Relaxed surfaces of La3InO (Pm-3m)

Miller indices refer to the conventional cell with roughly a = 5.1 Å. A slab's termination, or an adsorbate's site, needn't be the most stable one. Unless it was free, the lattice is the bulk crystal's, which may come from another functional.

A (111) slab (6 In, 18 La and 6 O atoms), relaxed in r2SCAN+rVV10:
30
Lattice="7.1585 0 0 0 12.3989 0 0 0 24.4073" pbc="T T F"
O 0 0.004 8.303
La 1.795 1.067 9.185
La 5.363 1.067 9.185
La 3.579 4.126 9.229
La 1.728 7.217 9.202
La 5.431 7.217 9.202
La 0 10.307 9.16
In 0 4.17 9.374
In 3.579 10.278 9.428
O 3.579 2.103 10.722
O 0 8.242 10.716
In 0 0 12.204
La 3.579 0 12.204
La 1.778 3.116 12.203
La 5.38 3.116 12.203
La 0 6.199 12.204
In 3.579 6.199 12.204
La 1.778 9.283 12.205
La 5.38 9.283 12.205
O 0 4.157 13.691
O 3.579 10.296 13.686
In 3.579 2.121 14.98
In 0 8.229 15.033
La 0 2.091 15.247
La 1.728 5.182 15.205
La 5.431 5.182 15.205
La 3.579 8.272 15.179
La 1.795 11.332 15.222
La 5.363 11.332 15.222
O 0 12.395 16.105

A (111) slab with O added as an adsorbate (6 In, 18 La and 7 O atoms), relaxed in r2SCAN+rVV10 with the first 19 atoms held:
31
Lattice="7.1585 0 0 0 12.3989 0 0 0 24.4073" pbc="T T F"
O 0 0.004 7.053
La 1.795 1.067 7.935
La 5.363 1.067 7.935
La 0 10.307 7.91
La 3.579 4.126 7.979
La 1.728 7.217 7.952
La 5.431 7.217 7.952
In 0 4.17 8.124
In 3.579 10.278 8.178
O 3.579 2.103 9.472
O 0 8.242 9.466
In 0 0 10.954
La 3.579 0 10.954
La 1.778 3.116 10.953
La 5.38 3.116 10.953
La 0 6.199 10.954
In 3.579 6.199 10.954
La 1.778 9.283 10.955
La 5.38 9.283 10.955
O 7.158 4.141 12.487
O 3.58 10.335 12.46
In 3.581 2.076 13.719
In 0.001 8.255 13.75
La 0.003 2.08 13.986
La 1.782 5.164 14
La 5.391 5.175 14.005
La 3.575 8.284 13.99
La 1.79 11.351 13.979
La 5.362 11.357 13.982
O 7.157 0.001 14.876
O 3.581 6.209 14.882

A (111) slab with O added as an adsorbate (6 In, 18 La and 7 O atoms), relaxed in r2SCAN+rVV10 with the first 19 atoms held:
31
Lattice="7.1585 0 0 0 12.3989 0 0 0 24.4073" pbc="T T F"
O 0 0.004 7.053
La 1.795 1.067 7.935
La 5.363 1.067 7.935
La 0 10.307 7.91
La 3.579 4.126 7.979
La 1.728 7.217 7.952
La 5.431 7.217 7.952
In 0 4.17 8.124
In 3.579 10.278 8.178
O 3.579 2.103 9.472
O 0 8.242 9.466
In 0 0 10.954
La 3.579 0 10.954
La 1.778 3.116 10.953
La 5.38 3.116 10.953
La 0 6.199 10.954
In 3.579 6.199 10.954
La 1.778 9.283 10.955
La 5.38 9.283 10.955
O 0.001 4.172 12.434
O 3.577 10.308 12.359
In 3.585 2.114 13.703
In 0.01 8.191 13.752
La 0.017 2.062 13.967
La 1.724 5.13 13.993
La 5.463 5.154 14.004
La 3.612 8.258 13.991
La 1.822 11.275 14.129
La 5.327 11.308 14.121
O 0.003 0.028 14.903
O 3.585 10.201 15.137
